Relaxed structures: P63mc GaN(10-10) on Cmc21 Si2N2O(110)

3 cells of GaN(10-10) on 2 of Si2N2O(110), with [0001] along [1-10]; the film is strained by +1.6% and +0.7% in the plane and −0.7% along its normal. The learned potential PET-MAD placed the film on the substrate, for up to three pairs of terminations. DFT then relaxed up to 6 Å on each side of the interface, with the rest of the substrate held and the rest of the film rigid, and the same atoms of each slab alone.

The interface (42 Ga, 74 N, 16 O and 32 Si atoms), relaxed in r2SCAN+rVV10:
164
Lattice="0 5.2174 0 -9.6977 0 0 0 0 50.4" pbc="T T F"
N -8.97 2.259 7.145
N -4.121 2.259 7.145
Si -7.467 2.621 7.562
Si -2.618 2.621 7.562
O -6.883 4.103 7.672
O -2.034 4.103 7.672
N -6.517 1.462 8.304
N -1.668 1.462 8.304
Si -9.67 1.683 8.545
Si -4.821 1.683 8.545
Si -7.272 0.007 8.824
Si -2.423 0.007 8.824
N -8.953 0.19 9.113
N -4.104 0.19 9.113
O -9.477 2.77 9.78
O -4.628 2.77 9.78
Si -4.852 4.314 10.23
Si -0.003 4.314 10.23
N -6.53 4.71 10.289
N -1.681 4.71 10.289
N -8.95 4.506 11.769
N -4.102 4.506 11.769
Si -7.278 4.879 11.832
Si -2.429 4.879 11.832
O -7.019 1.174 12.363
O -2.17 1.174 12.363
N -6.524 3.775 12.923
N -1.675 3.775 12.923
Si -4.85 4.005 13.239
Si -0.001 4.005 13.239
Si -7.274 2.328 13.477
Si -2.425 2.328 13.477
N -8.948 2.558 13.793
N -4.1 2.558 13.793
O -9.443 5.16 14.354
O -4.594 5.16 14.354
Si -4.85 1.455 14.889
Si -0.001 1.455 14.889
N -6.524 1.84 14.954
N -1.675 1.84 14.954
N -8.948 1.605 16.431
N -4.1 1.605 16.431
Si -7.274 1.991 16.496
Si -2.425 1.991 16.496
O -7.019 3.503 17.031
O -2.17 3.503 17.031
N -6.524 0.887 17.592
N -1.675 0.887 17.592
Si -4.85 1.118 17.908
Si -0.001 1.118 17.908
Si -7.274 4.658 18.146
Si -2.425 4.658 18.146
N -8.948 4.888 18.462
N -4.1 4.888 18.462
O -9.443 2.272 19.022
O -4.594 2.272 19.022
Si -9.692 3.779 19.566
Si -4.847 3.783 19.56
N -6.518 4.188 19.621
N -1.662 4.2 19.615
N -8.927 3.843 21.121
N -4.087 3.9 21.109
Si -7.261 4.255 21.172
Si -2.409 4.294 21.156
O -6.993 0.489 21.841
O -2.128 0.522 21.831
N -1.621 3.14 22.131
N -6.512 3.1 22.173
Si -9.671 3.264 22.577
Si -4.865 3.346 22.561
Si -2.375 1.79 22.82
Si -7.202 1.698 22.907
N -4.031 1.953 23.168
N -8.893 1.843 23.298
O -9.528 4.413 23.735
O -4.673 4.501 23.698
Si -4.786 0.804 24.241
Si -0.194 0.673 24.255
N -6.295 1.574 24.323
N -1.603 1.598 24.292
N -4.026 0.576 25.886
N -0.464 0.398 26.048
Ga -7.096 2.128 26.012
Ga -0.781 2.363 26.011
Ga -3.923 2.418 26.296
N -7.174 0.328 26.419
Ga -2.256 5.093 26.704
N -8.784 2.929 26.791
N -5.54 3.037 26.946
N -2.306 3.14 26.886
Ga -8.717 4.85 27.018
Ga -5.562 4.964 26.978
N -2.299 0.441 28.625
Ga -8.762 2.303 28.682
N -8.796 0.372 28.843
N -5.477 0.41 28.82
Ga -5.541 2.353 28.788
Ga -2.281 2.398 28.767
N -7.166 3.005 29.614
N -3.896 3.029 29.634
N -0.671 3.015 29.612
Ga -7.143 4.976 29.639
Ga -3.874 4.992 29.632
Ga -0.708 4.981 29.634
N -7.142 0.406 31.474
N -3.909 0.406 31.474
N -0.677 0.406 31.474
Ga -7.142 2.37 31.466
Ga -3.909 2.37 31.466
Ga -0.677 2.37 31.466
N -8.758 3.015 32.363
N -5.525 3.015 32.363
N -2.293 3.015 32.363
Ga -8.758 4.979 32.371
Ga -5.526 4.979 32.371
Ga -2.293 4.979 32.371
N -8.758 0.406 34.211
N -5.526 0.406 34.211
N -2.293 0.406 34.211
Ga -8.758 2.37 34.204
Ga -5.526 2.37 34.204
Ga -2.293 2.37 34.204
N -7.142 3.015 35.101
N -3.909 3.015 35.101
N -0.677 3.015 35.101
Ga -7.142 4.979 35.108
Ga -3.909 4.979 35.108
Ga -0.677 4.979 35.108
N -7.142 0.406 36.949
N -3.909 0.406 36.949
N -0.677 0.406 36.949
Ga -7.142 2.37 36.941
Ga -3.909 2.37 36.941
Ga -0.677 2.37 36.941
N -8.758 3.015 37.838
N -5.525 3.015 37.838
N -2.293 3.015 37.838
Ga -8.758 4.979 37.846
Ga -5.526 4.979 37.846
Ga -2.293 4.979 37.846
N -8.76 0.414 39.688
N -5.527 0.414 39.688
N -2.295 0.414 39.688
Ga -8.757 2.386 39.689
Ga -5.525 2.386 39.689
Ga -2.292 2.386 39.689
Ga -7.143 4.96 40.528
Ga -3.91 4.96 40.528
Ga -0.678 4.96 40.528
N -7.141 3.009 40.571
N -3.909 3.009 40.571
N -0.676 3.009 40.571
N -7.143 0.429 42.435
N -3.91 0.429 42.435
N -0.677 0.429 42.435
Ga -7.14 2.389 42.495
Ga -3.907 2.389 42.495
Ga -0.675 2.389 42.495
Ga -8.759 4.818 43.018
Ga -5.527 4.818 43.018
Ga -2.294 4.818 43.018
N -8.757 3.021 43.261
N -5.525 3.021 43.261
N -2.292 3.021 43.261

The strained slab of P63mc GaN(10-10) alone (42 Ga and 42 N atoms), relaxed in r2SCAN+rVV10:
84
Lattice="0 5.2174 0 -9.6977 0 0 0 0 30.24" pbc="T T F"
N -7.119 0.416 6.525
N -3.886 0.416 6.524
N -0.653 0.416 6.525
Ga -7.119 2.215 6.748
Ga -3.886 2.215 6.748
Ga -0.654 2.215 6.748
N -8.735 3.041 7.342
N -5.503 3.041 7.342
N -2.27 3.041 7.342
Ga -8.735 5.001 7.278
Ga -5.502 5.002 7.278
Ga -2.27 5.002 7.278
N -8.735 0.403 9.211
N -5.503 0.402 9.212
N -2.27 0.402 9.212
Ga -8.735 2.351 9.242
Ga -5.502 2.351 9.242
Ga -2.27 2.351 9.242
N -7.119 3.022 10.089
N -3.886 3.022 10.089
N -0.654 3.022 10.088
Ga -7.119 4.993 10.085
Ga -3.886 4.993 10.085
Ga -0.653 4.993 10.086
N -7.119 0.406 11.938
N -3.886 0.406 11.938
N -0.654 0.406 11.938
Ga -7.119 2.369 11.931
Ga -3.886 2.369 11.931
Ga -0.654 2.369 11.931
N -8.735 3.014 12.828
N -5.502 3.014 12.828
N -2.27 3.014 12.828
Ga -8.735 4.978 12.835
Ga -5.503 4.978 12.835
Ga -2.27 4.978 12.835
N -8.735 0.406 14.676
N -5.502 0.406 14.676
N -2.27 0.406 14.676
Ga -8.735 2.369 14.668
Ga -5.502 2.369 14.668
Ga -2.27 2.369 14.668
N -7.119 3.014 15.565
N -3.886 3.014 15.565
N -0.653 3.014 15.565
Ga -7.119 4.978 15.573
Ga -3.886 4.978 15.573
Ga -0.654 4.978 15.573
N -7.119 0.406 17.413
N -3.886 0.406 17.413
N -0.654 0.406 17.413
Ga -7.119 2.369 17.406
Ga -3.886 2.369 17.406
Ga -0.654 2.369 17.406
N -8.735 3.014 18.303
N -5.502 3.014 18.303
N -2.27 3.014 18.303
Ga -8.735 4.978 18.31
Ga -5.503 4.978 18.31
Ga -2.27 4.978 18.31
N -8.737 0.413 20.153
N -5.504 0.413 20.153
N -2.272 0.413 20.153
Ga -8.734 2.385 20.154
Ga -5.502 2.385 20.154
Ga -2.269 2.385 20.154
N -7.118 3.008 21.035
N -3.886 3.008 21.035
N -0.653 3.008 21.035
Ga -7.12 4.959 20.992
Ga -3.887 4.959 20.992
Ga -0.654 4.959 20.992
N -7.119 0.428 22.9
N -3.887 0.428 22.9
N -0.654 0.428 22.9
Ga -7.117 2.388 22.959
Ga -3.884 2.388 22.959
Ga -0.652 2.388 22.959
Ga -8.736 4.817 23.483
Ga -5.503 4.817 23.483
Ga -2.271 4.817 23.483
N -8.734 3.02 23.726
N -5.502 3.02 23.726
N -2.269 3.02 23.726
